Relaxed structures from a DFT study of the etch step (*Si)SiBr3 → *SiBr + SiBr2(g) (SiBr2 leaving; once the site has reacted with 2 HBr) on Si(100)-(2×1), with one H on each dimer atom

They can include metastable forms, forms that only their symmetry keeps from distorting, and reference structures, such as a clean host or a free molecule. Many lattices were held, and may come from another functional. Learned potentials proposed many of the starting structures, and made any amorphous part.

A slab (3 Br, 25 H and 56 Si atoms), relaxed in r2SCAN+rVV10 with the first 32 atoms held:
84
Lattice="10.8715 0 0 0 10.8715 0 0 0 25" pbc="T T F"
H 0.806 0.806 6.005
H 6.239 0.804 6
H 1.912 1.912 6.005
H 7.35 1.914 6
H 3.524 3.524 6.005
H 8.957 3.522 6
H 4.63 4.63 6.005
H 10.068 4.632 6
H 0.804 6.239 6
H 6.242 6.242 6.005
H 7.348 7.348 6.005
H 1.914 7.35 6
H 3.522 8.957 6
H 8.959 8.959 6.005
H 4.632 10.068 6
H 10.066 10.066 6.005
Si 0 0 6.928
Si 5.436 0 6.928
Si 2.718 2.718 6.928
Si 8.154 2.718 6.928
Si 0 5.436 6.928
Si 5.436 5.436 6.928
Si 2.718 8.154 6.928
Si 8.154 8.154 6.928
Si 4.077 1.359 8.287
Si 9.513 1.359 8.287
Si 1.359 4.077 8.287
Si 6.795 4.077 8.287
Si 4.077 6.795 8.287
Si 9.513 6.795 8.287
Si 1.359 9.513 8.287
Si 6.795 9.513 8.287
Si 8.128 0.021 9.635
Si 5.441 2.694 9.644
Si 8.193 5.408 9.63
Si 2.683 5.456 9.645
Si 0.022 8.114 9.636
Si 5.416 8.17 9.634
Si 2.725 0.018 9.661
Si 0.006 2.736 9.65
Si 4.055 4.076 10.928
Si 6.818 6.79 10.894
Si 9.517 9.504 10.891
Si 1.391 1.427 11.012
Si 4.06 9.514 11.042
Si 6.784 1.357 11.064
Si 9.543 4.077 11.058
Si 1.334 6.767 11.093
Si 5.462 5.412 12.178
Si 8.155 8.154 12.218
Si 0.008 10.849 12.204
Si 8.184 2.718 12.412
Si 2.754 2.82 12.415
Si 2.696 8.159 12.427
Si 5.406 10.86 12.442
Si 10.833 5.43 12.541
Si 9.528 1.212 13.646
Si 6.769 4.134 13.648
Si 4.17 6.736 13.58
Si 6.823 9.418 13.676
Si 1.266 9.555 13.704
Si 4.032 1.395 13.771
Si 9.391 6.88 13.755
Si 1.286 3.986 13.93
H 3.406 5.67 14.284
Si 2.207 0.439 14.939
Si 0.409 2.029 14.939
Si 7.563 5.955 14.914
Si 5.878 7.644 14.885
Si 10.323 8.682 14.938
Si 8.595 10.344 14.898
Si 5.493 2.744 15.019
H 6.423 1.876 15.8
H 4.777 3.623 15.973
Si 1.611 4.914 16.135
H 2.543 0.041 16.337
H 10.838 2.25 16.339
H 7.774 5.594 16.339
H 5.499 8.037 16.272
H 8.24 10.756 16.287
H 10.666 8.371 16.35
Br 2.514 6.896 16.643
Br 10.395 5.136 16.878
Br 2.546 3.459 17.544

A slab (3 Br, 25 H and 56 Si atoms), relaxed in r2SCAN+rVV10 with the first 32 atoms held:
84
Lattice="10.8715 0 0 0 10.8715 0 0 0 25" pbc="T T F"
H 0.806 0.806 6.005
H 6.239 0.804 6
H 1.912 1.912 6.005
H 7.35 1.914 6
H 3.524 3.524 6.005
H 8.957 3.522 6
H 4.63 4.63 6.005
H 10.068 4.632 6
H 0.804 6.239 6
H 6.242 6.242 6.005
H 7.348 7.348 6.005
H 1.914 7.35 6
H 3.522 8.957 6
H 8.959 8.959 6.005
H 4.632 10.068 6
H 10.066 10.066 6.005
Si 0 0 6.928
Si 5.436 0 6.928
Si 2.718 2.718 6.928
Si 8.154 2.718 6.928
Si 0 5.436 6.928
Si 5.436 5.436 6.928
Si 2.718 8.154 6.928
Si 8.154 8.154 6.928
Si 4.077 1.359 8.287
Si 9.513 1.359 8.287
Si 1.359 4.077 8.287
Si 6.795 4.077 8.287
Si 4.077 6.795 8.287
Si 9.513 6.795 8.287
Si 1.359 9.513 8.287
Si 6.795 9.513 8.287
Si 8.126 0.028 9.639
Si 0.007 2.729 9.647
Si 8.167 5.415 9.618
Si 2.696 5.452 9.648
Si 0.03 8.119 9.633
Si 5.418 8.159 9.636
Si 2.729 0.016 9.664
Si 5.448 2.695 9.651
Si 4.081 4.09 10.946
Si 6.802 6.775 10.92
Si 9.526 9.514 10.883
Si 1.407 1.439 11.022
Si 9.494 4.056 11.011
Si 4.065 9.502 11.035
Si 6.778 1.356 11.083
Si 1.354 6.776 11.082
Si 8.154 8.166 12.195
Si 0.019 10.858 12.204
Si 5.463 5.404 12.261
Si 8.17 2.725 12.443
Si 2.786 2.844 12.433
Si 10.782 5.43 12.421
Si 2.724 8.156 12.444
Si 5.398 10.84 12.444
Si 9.537 1.208 13.656
Si 4.213 6.782 13.657
Si 9.401 6.872 13.689
Si 6.856 9.424 13.674
Si 1.285 9.564 13.694
Si 4.031 1.381 13.794
Si 1.142 3.953 13.795
Si 6.769 4.129 13.754
H 3.453 5.802 14.464
Si 5.958 7.672 14.937
Si 10.358 8.64 14.901
Si 8.64 10.315 14.9
Si 2.192 0.45 14.962
Si 0.401 2.057 14.954
Si 5.73 2.431 15.02
Si 7.65 5.957 14.965
H 6.824 1.411 15.093
Br 1.212 5.408 15.7
H 2.529 0.032 16.35
H 10.832 2.429 16.324
H 8.076 5.61 16.35
H 5.586 8.145 16.297
H 10.717 8.273 16.301
H 8.297 10.696 16.299
Si 3.313 3.839 16.422
H 5.468 2.752 16.457
Br 4.513 5.498 17.436
Br 2.485 2.785 18.256

A slab (3 Br, 25 H and 56 Si atoms), relaxed in r2SCAN+rVV10 with the first 32 atoms held:
84
Lattice="10.8715 0 0 0 10.8715 0 0 0 25" pbc="T T F"
H 0.806 0.806 6.005
H 6.239 0.804 6
H 1.912 1.912 6.005
H 7.35 1.914 6
H 3.524 3.524 6.005
H 8.957 3.522 6
H 4.63 4.63 6.005
H 10.068 4.632 6
H 0.804 6.239 6
H 6.242 6.242 6.005
H 7.348 7.348 6.005
H 1.914 7.35 6
H 3.522 8.957 6
H 8.959 8.959 6.005
H 4.632 10.068 6
H 10.066 10.066 6.005
Si 0 0 6.928
Si 5.436 0 6.928
Si 2.718 2.718 6.928
Si 8.154 2.718 6.928
Si 0 5.436 6.928
Si 5.436 5.436 6.928
Si 2.718 8.154 6.928
Si 8.154 8.154 6.928
Si 4.077 1.359 8.287
Si 9.513 1.359 8.287
Si 1.359 4.077 8.287
Si 6.795 4.077 8.287
Si 4.077 6.795 8.287
Si 9.513 6.795 8.287
Si 1.359 9.513 8.287
Si 6.795 9.513 8.287
Si 8.125 0.029 9.639
Si 0.006 2.73 9.647
Si 8.167 5.415 9.618
Si 2.696 5.451 9.648
Si 0.03 8.118 9.633
Si 5.418 8.159 9.635
Si 2.729 0.017 9.664
Si 5.447 2.696 9.651
Si 4.08 4.089 10.947
Si 6.802 6.775 10.919
Si 9.526 9.514 10.881
Si 1.407 1.439 11.021
Si 9.492 4.056 11.013
Si 4.066 9.504 11.033
Si 6.778 1.358 11.084
Si 1.354 6.773 11.081
Si 8.157 8.164 12.194
Si 0.016 10.86 12.2
Si 5.461 5.408 12.26
Si 8.168 2.726 12.447
Si 2.786 2.842 12.435
Si 10.781 5.427 12.424
Si 2.723 8.157 12.438
Si 5.4 10.84 12.444
Si 9.539 1.209 13.658
Si 4.217 6.794 13.654
Si 9.402 6.87 13.691
Si 6.862 9.427 13.669
Si 1.281 9.562 13.684
Si 4.029 1.374 13.795
Si 1.143 3.95 13.797
Si 6.765 4.136 13.755
H 3.459 5.82 14.47
Si 5.961 7.683 14.934
Si 10.36 8.64 14.899
Si 8.643 10.316 14.899
Si 2.19 0.437 14.958
Si 0.404 2.052 14.956
Si 5.725 2.435 15.019
Si 7.647 5.963 14.968
H 6.825 1.414 15.074
Br 1.24 5.386 15.702
H 10.839 2.425 16.328
Si 3.47 3.897 16.343
H 5.585 8.163 16.289
H 10.725 8.274 16.297
H 8.296 10.694 16.298
H 2.526 10.87 16.339
H 8.072 5.615 16.353
H 5.501 2.728 16.474
Br 4.574 5.525 17.493
Br 2.655 2.68 18.083

A slab (3 Br, 25 H and 56 Si atoms), relaxed in r2SCAN+rVV10 with the first 32 atoms held:
84
Lattice="10.8715 0 0 0 10.8715 0 0 0 25" pbc="T T F"
H 0.806 0.806 6.005
H 6.239 0.804 6
H 1.912 1.912 6.005
H 7.35 1.914 6
H 3.524 3.524 6.005
H 8.957 3.522 6
H 4.63 4.63 6.005
H 10.068 4.632 6
H 0.804 6.239 6
H 6.242 6.242 6.005
H 7.348 7.348 6.005
H 1.914 7.35 6
H 3.522 8.957 6
H 8.959 8.959 6.005
H 4.632 10.068 6
H 10.066 10.066 6.005
Si 0 0 6.928
Si 5.436 0 6.928
Si 2.718 2.718 6.928
Si 8.154 2.718 6.928
Si 0 5.436 6.928
Si 5.436 5.436 6.928
Si 2.718 8.154 6.928
Si 8.154 8.154 6.928
Si 4.077 1.359 8.287
Si 9.513 1.359 8.287
Si 1.359 4.077 8.287
Si 6.795 4.077 8.287
Si 4.077 6.795 8.287
Si 9.513 6.795 8.287
Si 1.359 9.513 8.287
Si 6.795 9.513 8.287
Si 8.131 0.023 9.639
Si 5.449 2.694 9.648
Si 10.869 2.732 9.646
Si 8.171 5.415 9.618
Si 2.695 5.455 9.644
Si 0.03 8.118 9.638
Si 5.415 8.167 9.635
Si 2.728 0.014 9.667
Si 4.079 4.089 10.934
Si 6.814 6.792 10.905
Si 9.527 9.512 10.895
Si 1.392 1.432 11.01
Si 9.492 4.06 11.025
Si 6.782 1.35 11.077
Si 1.354 6.772 11.088
Si 4.059 9.498 11.05
Si 5.472 5.421 12.22
Si 8.159 8.164 12.214
Si 0.019 10.855 12.218
Si 8.17 2.705 12.449
Si 2.756 2.845 12.397
Si 10.793 5.422 12.436
Si 5.415 10.836 12.448
Si 2.723 8.142 12.466
Si 9.542 1.205 13.68
Si 4.007 1.379 13.737
Si 6.772 4.153 13.708
Si 4.243 6.77 13.655
Si 9.416 6.87 13.706
Si 6.862 9.425 13.702
Si 1.283 9.559 13.713
Si 1.166 3.965 13.817
H 3.558 5.769 14.498
Si 5.97 7.659 14.946
Si 10.358 8.64 14.929
Si 8.638 10.323 14.926
Si 2.199 0.459 14.956
Si 0.412 2.067 14.956
Si 5.482 2.679 14.996
Si 7.66 5.946 14.963
Br 1.463 5.271 15.677
H 6.391 1.824 15.808
H 4.614 3.419 16.029
H 2.567 0.075 16.349
H 0.009 2.428 16.342
H 8.069 5.566 16.344
H 5.564 8.07 16.319
H 10.725 8.267 16.324
H 8.271 10.729 16.313
Si 3.807 3.404 17.82
Br 4.67 5.494 18.136
Br 5.366 2.091 18.829

A slab (1 Br, 25 H and 55 Si atoms), relaxed in r2SCAN+rVV10 with the first 32 atoms held:
81
Lattice="10.8715 0 0 0 10.8715 0 0 0 25" pbc="T T F"
H 0.806 0.806 6.005
H 6.239 0.804 6
H 1.912 1.912 6.005
H 7.35 1.914 6
H 3.524 3.524 6.005
H 8.957 3.522 6
H 4.63 4.63 6.005
H 10.068 4.632 6
H 0.804 6.239 6
H 6.242 6.242 6.005
H 7.348 7.348 6.005
H 1.914 7.35 6
H 3.522 8.957 6
H 8.959 8.959 6.005
H 4.632 10.068 6
H 10.066 10.066 6.005
Si 0 0 6.928
Si 5.436 0 6.928
Si 2.718 2.718 6.928
Si 8.154 2.718 6.928
Si 0 5.436 6.928
Si 5.436 5.436 6.928
Si 2.718 8.154 6.928
Si 8.154 8.154 6.928
Si 4.077 1.359 8.287
Si 9.513 1.359 8.287
Si 1.359 4.077 8.287
Si 6.795 4.077 8.287
Si 4.077 6.795 8.287
Si 9.513 6.795 8.287
Si 1.359 9.513 8.287
Si 6.795 9.513 8.287
Si 8.129 0.023 9.638
Si 5.447 2.693 9.647
Si 10.87 2.732 9.647
Si 8.174 5.414 9.621
Si 2.696 5.453 9.643
Si 0.029 8.117 9.636
Si 5.414 8.17 9.638
Si 2.728 0.015 9.665
Si 4.077 4.085 10.933
Si 6.81 6.788 10.907
Si 9.524 9.508 10.891
Si 1.392 1.431 11.008
Si 9.495 4.059 11.032
Si 6.781 1.35 11.076
Si 1.356 6.773 11.083
Si 4.065 9.511 11.052
Si 5.474 5.408 12.22
Si 8.157 8.161 12.213
Si 0.017 10.85 12.209
Si 8.165 2.705 12.447
Si 2.759 2.835 12.398
Si 10.805 5.422 12.442
Si 2.725 8.15 12.452
Si 5.413 10.851 12.463
Si 4.234 6.771 13.634
Si 9.533 1.196 13.664
Si 6.759 4.126 13.715
Si 9.42 6.868 13.702
Si 6.858 9.423 13.703
Si 1.283 9.558 13.705
Si 4.023 1.404 13.765
Si 1.176 3.956 13.819
H 3.518 5.796 14.478
Si 2.197 0.461 14.94
Si 0.399 2.056 14.937
Si 7.658 5.933 14.939
Si 5.967 7.643 14.928
Si 10.361 8.638 14.923
Si 8.638 10.319 14.92
Si 5.392 2.785 15.077
Br 1.51 5.183 15.729
H 6.273 1.951 15.946
H 4.548 3.638 15.959
H 2.545 0.078 16.34
H 10.862 2.411 16.324
H 8.055 5.566 16.329
H 5.554 8.023 16.31
H 10.73 8.266 16.319
H 8.28 10.729 16.309

A slab (3 Br, 25 H and 56 Si atoms), relaxed in r2SCAN+rVV10 with the first 32 atoms held:
84
Lattice="10.8715 0 0 0 10.8715 0 0 0 25" pbc="T T F"
H 0.806 0.806 6.005
H 6.239 0.804 6
H 1.912 1.912 6.005
H 7.35 1.914 6
H 3.524 3.524 6.005
H 8.957 3.522 6
H 4.63 4.63 6.005
H 10.068 4.632 6
H 0.804 6.239 6
H 6.242 6.242 6.005
H 7.348 7.348 6.005
H 1.914 7.35 6
H 3.522 8.957 6
H 8.959 8.959 6.005
H 4.632 10.068 6
H 10.066 10.066 6.005
Si 0 0 6.928
Si 5.436 0 6.928
Si 2.718 2.718 6.928
Si 8.154 2.718 6.928
Si 0 5.436 6.928
Si 5.436 5.436 6.928
Si 2.718 8.154 6.928
Si 8.154 8.154 6.928
Si 4.077 1.359 8.287
Si 9.513 1.359 8.287
Si 1.359 4.077 8.287
Si 6.795 4.077 8.287
Si 4.077 6.795 8.287
Si 9.513 6.795 8.287
Si 1.359 9.513 8.287
Si 6.795 9.513 8.287
Si 8.128 0.021 9.635
Si 5.441 2.694 9.644
Si 8.193 5.408 9.63
Si 2.683 5.455 9.646
Si 0.023 8.114 9.636
Si 5.416 8.17 9.634
Si 2.726 0.018 9.661
Si 0.007 2.736 9.651
Si 4.056 4.076 10.929
Si 6.819 6.79 10.894
Si 9.517 9.503 10.891
Si 1.392 1.427 11.013
Si 4.061 9.514 11.042
Si 6.784 1.357 11.065
Si 9.543 4.076 11.059
Si 1.335 6.768 11.093
Si 5.464 5.412 12.179
Si 8.155 8.154 12.217
Si 0.007 10.848 12.203
Si 8.185 2.717 12.413
Si 2.756 2.819 12.416
Si 2.697 8.159 12.427
Si 5.408 10.859 12.443
Si 10.833 5.431 12.54
Si 9.527 1.21 13.646
Si 6.77 4.134 13.649
Si 4.171 6.736 13.58
Si 6.824 9.417 13.677
Si 1.266 9.555 13.703
Si 4.033 1.394 13.773
Si 9.392 6.879 13.755
Si 1.286 3.984 13.929
H 3.403 5.674 14.283
Si 2.207 0.439 14.939
Si 0.406 2.029 14.938
Si 7.565 5.955 14.914
Si 5.879 7.643 14.886
Si 10.324 8.681 14.938
Si 8.596 10.341 14.899
Si 5.488 2.75 15.022
H 6.413 1.89 15.817
H 4.765 3.637 15.961
Si 1.613 4.909 16.135
H 2.544 0.04 16.336
H 10.831 2.251 16.336
H 7.779 5.593 16.339
H 5.501 8.036 16.273
H 10.671 8.366 16.349
H 8.239 10.754 16.287
Br 2.523 6.884 16.653
Br 10.398 5.138 16.878
Br 2.542 3.445 17.538

A slab (3 Br, 25 H and 56 Si atoms), relaxed in r2SCAN+rVV10 with the first 32 atoms held:
84
Lattice="10.8715 0 0 0 10.8715 0 0 0 25" pbc="T T F"
H 0.806 0.806 6.005
H 6.239 0.804 6
H 1.912 1.912 6.005
H 7.35 1.914 6
H 3.524 3.524 6.005
H 8.957 3.522 6
H 4.63 4.63 6.005
H 10.068 4.632 6
H 0.804 6.239 6
H 6.242 6.242 6.005
H 7.348 7.348 6.005
H 1.914 7.35 6
H 3.522 8.957 6
H 8.959 8.959 6.005
H 4.632 10.068 6
H 10.066 10.066 6.005
Si 0 0 6.928
Si 5.436 0 6.928
Si 2.718 2.718 6.928
Si 8.154 2.718 6.928
Si 0 5.436 6.928
Si 5.436 5.436 6.928
Si 2.718 8.154 6.928
Si 8.154 8.154 6.928
Si 4.077 1.359 8.287
Si 9.513 1.359 8.287
Si 1.359 4.077 8.287
Si 6.795 4.077 8.287
Si 4.077 6.795 8.287
Si 9.513 6.795 8.287
Si 1.359 9.513 8.287
Si 6.795 9.513 8.287
Si 8.126 0.028 9.639
Si 0.007 2.729 9.647
Si 8.167 5.415 9.618
Si 2.696 5.452 9.647
Si 0.03 8.119 9.633
Si 5.418 8.159 9.636
Si 2.73 0.016 9.664
Si 5.448 2.695 9.651
Si 4.081 4.09 10.945
Si 6.802 6.775 10.92
Si 9.526 9.514 10.884
Si 1.407 1.439 11.022
Si 9.494 4.056 11.011
Si 4.065 9.502 11.035
Si 6.778 1.356 11.083
Si 1.354 6.776 11.081
Si 8.154 8.166 12.195
Si 0.02 10.857 12.204
Si 5.464 5.404 12.261
Si 8.17 2.725 12.442
Si 2.787 2.843 12.432
Si 10.781 5.43 12.421
Si 2.724 8.156 12.444
Si 5.398 10.84 12.444
Si 9.537 1.208 13.656
Si 4.213 6.781 13.658
Si 9.401 6.872 13.69
Si 6.855 9.424 13.675
Si 1.285 9.564 13.694
Si 4.031 1.381 13.795
Si 1.142 3.952 13.794
Si 6.769 4.129 13.754
H 3.452 5.8 14.462
Si 5.958 7.671 14.938
Si 10.358 8.64 14.902
Si 8.64 10.315 14.9
Si 2.192 0.45 14.962
Si 0.401 2.057 14.954
Si 5.729 2.433 15.021
Si 7.65 5.957 14.965
H 6.823 1.412 15.097
Br 1.208 5.411 15.7
H 10.831 2.429 16.324
H 5.586 8.143 16.298
H 10.718 8.272 16.301
H 8.297 10.696 16.3
H 2.529 0.034 16.351
Si 3.293 3.836 16.431
H 8.076 5.609 16.35
H 5.463 2.758 16.455
Br 4.501 5.498 17.432
Br 2.46 2.8 18.272

A slab (3 Br, 25 H and 56 Si atoms), relaxed in r2SCAN+rVV10 with the first 32 atoms held:
84
Lattice="10.8715 0 0 0 10.8715 0 0 0 25" pbc="T T F"
H 0.806 0.806 6.005
H 6.239 0.804 6
H 1.912 1.912 6.005
H 7.35 1.914 6
H 3.524 3.524 6.005
H 8.957 3.522 6
H 4.63 4.63 6.005
H 10.068 4.632 6
H 0.804 6.239 6
H 6.242 6.242 6.005
H 7.348 7.348 6.005
H 1.914 7.35 6
H 3.522 8.957 6
H 8.959 8.959 6.005
H 4.632 10.068 6
H 10.066 10.066 6.005
Si 0 0 6.928
Si 5.436 0 6.928
Si 2.718 2.718 6.928
Si 8.154 2.718 6.928
Si 0 5.436 6.928
Si 5.436 5.436 6.928
Si 2.718 8.154 6.928
Si 8.154 8.154 6.928
Si 4.077 1.359 8.287
Si 9.513 1.359 8.287
Si 1.359 4.077 8.287
Si 6.795 4.077 8.287
Si 4.077 6.795 8.287
Si 9.513 6.795 8.287
Si 1.359 9.513 8.287
Si 6.795 9.513 8.287
Si 8.125 0.029 9.639
Si 0.006 2.73 9.647
Si 8.167 5.415 9.618
Si 2.696 5.451 9.648
Si 0.03 8.118 9.633
Si 5.418 8.159 9.635
Si 2.729 0.017 9.664
Si 5.447 2.696 9.651
Si 4.081 4.089 10.947
Si 6.802 6.776 10.919
Si 9.526 9.514 10.882
Si 1.407 1.439 11.021
Si 9.492 4.056 11.013
Si 4.066 9.504 11.033
Si 6.778 1.358 11.084
Si 1.354 6.773 11.081
Si 8.157 8.164 12.194
Si 0.016 10.86 12.201
Si 5.462 5.407 12.26
Si 8.168 2.726 12.447
Si 2.786 2.842 12.435
Si 10.781 5.428 12.424
Si 2.723 8.157 12.439
Si 5.4 10.84 12.444
Si 9.539 1.209 13.658
Si 4.216 6.793 13.654
Si 9.402 6.871 13.692
Si 6.862 9.427 13.67
Si 1.282 9.562 13.685
Si 4.029 1.375 13.796
Si 1.143 3.95 13.797
Si 6.765 4.135 13.756
H 3.459 5.818 14.47
Si 5.96 7.682 14.934
Si 10.36 8.64 14.9
Si 8.642 10.316 14.899
Si 2.19 0.438 14.959
Si 0.404 2.053 14.956
Si 5.725 2.435 15.02
Si 7.647 5.963 14.968
H 6.824 1.415 15.074
Br 1.236 5.39 15.701
H 2.526 0.002 16.34
H 10.838 2.426 16.327
H 5.585 8.162 16.29
H 10.725 8.274 16.298
H 8.296 10.695 16.298
Si 3.453 3.898 16.35
H 8.072 5.616 16.353
H 5.498 2.728 16.474
Br 4.565 5.53 17.491
Br 2.637 2.693 18.098

A slab (3 Br, 25 H and 56 Si atoms), relaxed in r2SCAN+rVV10 with the first 32 atoms held:
84
Lattice="10.8715 0 0 0 10.8715 0 0 0 25" pbc="T T F"
H 0.806 0.806 6.005
H 6.239 0.804 6
H 1.912 1.912 6.005
H 7.35 1.914 6
H 3.524 3.524 6.005
H 8.957 3.522 6
H 4.63 4.63 6.005
H 10.068 4.632 6
H 0.804 6.239 6
H 6.242 6.242 6.005
H 7.348 7.348 6.005
H 1.914 7.35 6
H 3.522 8.957 6
H 8.959 8.959 6.005
H 4.632 10.068 6
H 10.066 10.066 6.005
Si 0 0 6.928
Si 5.436 0 6.928
Si 2.718 2.718 6.928
Si 8.154 2.718 6.928
Si 0 5.436 6.928
Si 5.436 5.436 6.928
Si 2.718 8.154 6.928
Si 8.154 8.154 6.928
Si 4.077 1.359 8.287
Si 9.513 1.359 8.287
Si 1.359 4.077 8.287
Si 6.795 4.077 8.287
Si 4.077 6.795 8.287
Si 9.513 6.795 8.287
Si 1.359 9.513 8.287
Si 6.795 9.513 8.287
Si 8.131 0.023 9.639
Si 5.448 2.694 9.648
Si 10.869 2.732 9.646
Si 8.171 5.415 9.618
Si 2.695 5.455 9.644
Si 0.03 8.118 9.639
Si 5.414 8.167 9.635
Si 2.728 0.014 9.667
Si 4.079 4.089 10.934
Si 6.814 6.792 10.905
Si 9.527 9.512 10.895
Si 1.392 1.433 11.01
Si 9.492 4.06 11.025
Si 6.782 1.35 11.077
Si 1.354 6.771 11.088
Si 4.059 9.498 11.051
Si 5.472 5.421 12.219
Si 8.159 8.164 12.213
Si 0.019 10.855 12.218
Si 8.17 2.706 12.449
Si 2.756 2.846 12.398
Si 10.793 5.422 12.437
Si 5.414 10.837 12.448
Si 2.723 8.141 12.467
Si 9.542 1.206 13.68
Si 4.007 1.38 13.738
Si 6.772 4.153 13.708
Si 4.244 6.771 13.654
Si 9.416 6.87 13.705
Si 6.863 9.426 13.702
Si 1.283 9.559 13.714
Si 1.166 3.966 13.818
H 3.562 5.767 14.497
Si 5.971 7.66 14.946
Si 10.358 8.64 14.928
Si 8.638 10.324 14.925
Si 2.198 0.459 14.957
Si 0.412 2.067 14.957
Si 5.48 2.682 14.999
Si 7.66 5.946 14.962
Br 1.465 5.277 15.675
H 6.387 1.828 15.813
H 4.616 3.428 16.028
H 0.006 2.426 16.342
H 8.069 5.566 16.344
H 5.564 8.07 16.318
H 10.725 8.266 16.324
H 8.271 10.73 16.312
H 2.565 0.075 16.35
Si 3.791 3.404 17.826
Br 4.65 5.491 18.162
Br 5.35 2.085 18.832

A slab (1 Br, 25 H and 55 Si atoms), relaxed in r2SCAN+rVV10 with the first 32 atoms held:
81
Lattice="10.8715 0 0 0 10.8715 0 0 0 25" pbc="T T F"
H 0.806 0.806 6.005
H 6.239 0.804 6
H 1.912 1.912 6.005
H 7.35 1.914 6
H 3.524 3.524 6.005
H 8.957 3.522 6
H 4.63 4.63 6.005
H 10.068 4.632 6
H 0.804 6.239 6
H 6.242 6.242 6.005
H 7.348 7.348 6.005
H 1.914 7.35 6
H 3.522 8.957 6
H 8.959 8.959 6.005
H 4.632 10.068 6
H 10.066 10.066 6.005
Si 0 0 6.928
Si 5.436 0 6.928
Si 2.718 2.718 6.928
Si 8.154 2.718 6.928
Si 0 5.436 6.928
Si 5.436 5.436 6.928
Si 2.718 8.154 6.928
Si 8.154 8.154 6.928
Si 4.077 1.359 8.287
Si 9.513 1.359 8.287
Si 1.359 4.077 8.287
Si 6.795 4.077 8.287
Si 4.077 6.795 8.287
Si 9.513 6.795 8.287
Si 1.359 9.513 8.287
Si 6.795 9.513 8.287
Si 8.129 0.023 9.638
Si 5.447 2.693 9.647
Si 10.87 2.732 9.647
Si 8.174 5.414 9.621
Si 2.696 5.453 9.643
Si 0.029 8.117 9.636
Si 5.414 8.17 9.638
Si 2.728 0.015 9.665
Si 4.077 4.085 10.933
Si 6.81 6.788 10.906
Si 9.524 9.508 10.891
Si 1.393 1.431 11.009
Si 9.495 4.059 11.032
Si 6.781 1.35 11.076
Si 1.356 6.773 11.084
Si 4.064 9.51 11.052
Si 5.474 5.409 12.22
Si 8.157 8.161 12.213
Si 0.017 10.85 12.21
Si 8.165 2.705 12.447
Si 2.76 2.835 12.398
Si 10.806 5.422 12.442
Si 2.725 8.15 12.453
Si 5.413 10.851 12.463
Si 4.235 6.77 13.634
Si 9.533 1.197 13.666
Si 6.759 4.127 13.714
Si 9.421 6.868 13.702
Si 6.858 9.423 13.703
Si 1.283 9.558 13.705
Si 4.023 1.404 13.765
Si 1.176 3.956 13.819
H 3.522 5.792 14.478
Si 2.198 0.46 14.94
Si 0.4 2.056 14.938
Si 7.659 5.933 14.938
Si 5.967 7.644 14.928
Si 10.361 8.638 14.924
Si 8.638 10.318 14.921
Si 5.399 2.778 15.077
Br 1.511 5.185 15.728
H 6.29 1.937 15.928
H 4.564 3.624 15.975
H 2.546 0.078 16.34
H 10.863 2.411 16.325
H 8.055 5.565 16.328
H 5.554 8.023 16.311
H 10.73 8.266 16.32
H 8.28 10.728 16.309
